Relaxed structures: R-3m Sb(0001) on R-3m Bi(0001)

1 cell of Sb(0001) on 1 of Bi(0001), with [2-1-10] along [1-210]; the film is strained by +4.5% and +4.5% in the plane and −6.2% along its normal. The learned potential PET-MAD placed the film on the substrate, for up to three pairs of terminations. DFT then relaxed up to 6 Å on each side of the interface, with the rest of the substrate held and the rest of the film rigid, and the same atoms of each slab alone.

The interface (Bi6Sb8), relaxed in r2SCAN+rVV10:
14
Lattice="4.5237 0 0 -2.2618 3.9176 0 0 0 38.4" pbc="T T F"
Bi -0.006 2.616 7.071
Bi 4.516 0.007 8.671
Bi 2.259 1.305 11.218
Bi -0.031 2.629 12.836
Bi 2.261 3.902 15.246
Bi 2.227 1.312 16.878
Sb 0.011 2.581 19.142
Sb 2.231 3.913 20.59
Sb 2.288 1.262 22.714
Sb -0.01 2.589 24.162
Sb 2.254 3.896 26.263
Sb 2.252 1.286 27.676
Sb -0.011 2.595 29.905
Sb 2.249 3.898 31.319

The slab of R-3m Bi(0001) alone (Bi6), relaxed in r2SCAN+rVV10:
6
Lattice="4.5237 0 0 -2.2618 3.9176 0 0 0 23.04" pbc="T T F"
Bi -0.006 2.616 6.589
Bi 4.516 0.007 8.189
Bi 2.259 1.305 10.736
Bi -0.01 2.615 12.344
Bi 4.494 0.009 14.837
Bi 2.226 1.318 16.46

The strained slab of R-3m Sb(0001) alone (Sb8), relaxed in r2SCAN+rVV10:
8
Lattice="4.5237 0 0 -2.2618 3.9176 0 0 0 25.6" pbc="T T F"
Sb -0.024 2.588 6.653
Sb 2.226 3.901 8.111
Sb 2.236 1.28 10.311
Sb -0.042 2.596 11.751
Sb 2.222 3.902 13.852
Sb 2.22 1.292 15.264
Sb -0.043 2.602 17.494
Sb 2.217 3.904 18.907
